Relaxed structures: P-4m2 AlGaAs2(100) [zincblende (110)] on Pm-3m SrZrO3(110)

1 cell of AlGaAs2(100) on 1 of SrZrO3(110), with [010] along [001]; the film is strained by +3.6% and +3.2% in the plane and −1.6% along its normal. The learned potential PET-MAD placed the film on the substrate, for up to three pairs of terminations. DFT then relaxed up to 6 Å on each side of the interface, with the rest of the substrate held and the rest of the film rigid, and the same atoms of each slab alone.

The interface (6 Al, 12 As, 6 Ga, 21 O, 7 Sr and 7 Zr atoms), relaxed in r2SCAN+rVV10:
59
Lattice="4.1398 0 0 0 5.8546 0 0 0 56" pbc="T T F"
O 2.075 4.827 6.635
O 0.002 2.68 7.344
Sr 0.002 0.119 7.492
Zr 2.072 3.133 7.547
O 2.071 1.164 8.706
O 2.069 4.005 9.307
Zr 2.07 0.033 10.384
O 0.001 5.761 10.425
Sr 0 3.079 10.59
O 2.07 1.464 11.9
O 2.07 4.391 11.9
Sr 0 0 13.364
O 0 2.927 13.364
Zr 2.07 2.927 13.364
O 2.07 1.464 14.827
O 2.07 4.391 14.827
O 0 0 16.291
Zr 2.07 0 16.291
Sr 0 2.927 16.291
O 2.07 1.464 17.755
O 2.07 4.391 17.755
Sr 0 0 19.218
O 0 2.927 19.218
Zr 2.07 2.927 19.218
O 2.07 1.464 20.682
O 2.07 4.391 20.682
O 0 0.002 22.122
Sr 0 3.019 22.071
Zr 2.07 5.845 22.152
O 2.07 4.076 23.332
O 2.071 1.05 23.945
O 0 2.979 24.611
Sr 0.001 5.577 24.841
Zr 2.07 2.877 24.985
O 2.072 4.565 26.14
As 0.006 1.155 27.507
Al 2.075 5.517 27.643
Ga 0.008 2.558 29.532
As 2.078 3.976 29.554
As 0.009 1.056 31.5
Al 2.079 5.484 31.51
Ga 0.006 2.545 33.477
As 2.077 3.991 33.477
As 0.009 1.039 35.442
Al 2.077 5.477 35.442
Ga 0.006 2.545 37.408
As 2.077 3.991 37.407
As 0.009 1.039 39.373
Al 2.077 5.477 39.373
Ga 0.006 2.545 41.338
As 2.077 3.991 41.338
As 0.009 1.039 43.303
Al 2.077 5.477 43.303
Ga 0.011 2.555 45.252
As 2.082 4.006 45.281
As 0.012 1.026 47.228
Al 2.083 5.465 47.314
Ga 0.01 2.958 48.714
As 2.082 4.115 49.382

The strained slab of P-4m2 AlGaAs2(100) [zincblende (110)] alone (6 Al, 12 As and 6 Ga atoms), relaxed in r2SCAN+rVV10:
24
Lattice="4.1398 0 0 0 5.8546 0 0 0 35.84" pbc="T T F"
As 0.004 1.146 6.921
Al 2.074 5.844 7.564
Ga 0.005 2.49 8.996
As 2.075 3.92 9.053
As 0.004 1.028 11.02
Al 2.075 5.441 11.04
Ga 0.003 2.501 13.003
As 2.074 3.947 13.003
As 0.005 0.996 14.968
Al 2.074 5.433 14.968
Ga 0.003 2.501 16.934
As 2.074 3.947 16.933
As 0.005 0.996 18.898
Al 2.074 5.433 18.899
Ga 0.003 2.501 20.864
As 2.074 3.947 20.864
As 0.005 0.996 22.829
Al 2.074 5.433 22.829
Ga 0.008 2.511 24.778
As 2.079 3.962 24.807
As 0.009 0.982 26.754
Al 2.08 5.421 26.84
Ga 0.007 2.915 28.24
As 2.079 4.072 28.908

The interface (6 Al, 12 As, 6 Ga, 21 O, 7 Sr and 7 Zr atoms), relaxed in r2SCAN+rVV10:
59
Lattice="4.1398 0 0 0 5.8546 0 0 0 56" pbc="T T F"
O 2.075 4.827 6.609
O 0.002 2.68 7.317
Sr 0.002 0.119 7.466
Zr 2.072 3.133 7.521
O 2.071 1.164 8.68
O 2.069 4.005 9.28
Zr 2.07 0.033 10.358
O 0.001 5.761 10.399
Sr 0 3.079 10.564
O 2.07 1.464 11.874
O 2.07 4.391 11.874
Sr 0 0 13.338
O 0 2.927 13.338
Zr 2.07 2.927 13.338
O 2.07 1.464 14.801
O 2.07 4.391 14.801
O 0 0 16.265
Zr 2.07 0 16.265
Sr 0 2.927 16.265
O 2.07 1.464 17.729
O 2.07 4.391 17.729
Sr 0 0 19.192
O 0 2.927 19.192
Zr 2.07 2.927 19.192
O 2.07 1.464 20.656
O 2.07 4.391 20.656
Sr 0 3.033 22.023
O 0.001 5.844 22.095
Zr 2.071 5.845 22.134
O 2.069 4.047 23.278
O 2.072 0.998 23.947
O 0 2.934 24.567
Zr 2.069 2.868 24.929
Sr 0.003 5.552 24.855
O 2.078 4.499 26.109
As 0.024 1.129 27.521
Ga 2.089 5.511 27.728
Al 0.026 2.503 29.547
As 2.096 3.916 29.586
As 0.026 1.012 31.526
Ga 2.096 5.436 31.54
Al 0.025 2.509 33.497
As 2.097 3.926 33.497
As 0.025 1.023 35.462
Ga 2.094 5.432 35.463
Al 0.025 2.509 37.428
As 2.097 3.926 37.428
As 0.025 1.023 39.393
Ga 2.094 5.432 39.393
Al 0.025 2.509 41.358
As 2.097 3.926 41.358
As 0.025 1.023 43.323
Ga 2.094 5.432 43.323
Al 0.026 2.522 45.282
As 2.097 3.955 45.298
As 0.031 1.003 47.258
Ga 2.102 5.424 47.32
Al 0.025 2.916 48.764
As 2.096 4.08 49.395

The strained slab of P-4m2 AlGaAs2(100) [zincblende (110)] alone (6 Al, 12 As and 6 Ga atoms), relaxed in r2SCAN+rVV10:
24
Lattice="4.1398 0 0 0 5.8546 0 0 0 35.84" pbc="T T F"
As 0.027 1.094 6.934
Ga 2.097 5.798 7.606
Al 0.027 2.446 9.001
As 2.097 3.863 9.081
As 0.028 0.986 11.029
Ga 2.098 5.397 11.06
Al 0.026 2.466 13.011
As 2.097 3.883 13.01
As 0.026 0.98 14.976
Ga 2.095 5.389 14.976
Al 0.026 2.466 16.941
As 2.097 3.883 16.941
As 0.026 0.98 18.906
Ga 2.095 5.389 18.906
Al 0.026 2.466 20.871
As 2.097 3.883 20.871
As 0.026 0.98 22.836
Ga 2.095 5.389 22.837
Al 0.027 2.479 24.795
As 2.097 3.912 24.811
As 0.032 0.96 26.771
Ga 2.103 5.381 26.833
Al 0.025 2.873 28.277
As 2.097 4.037 28.908
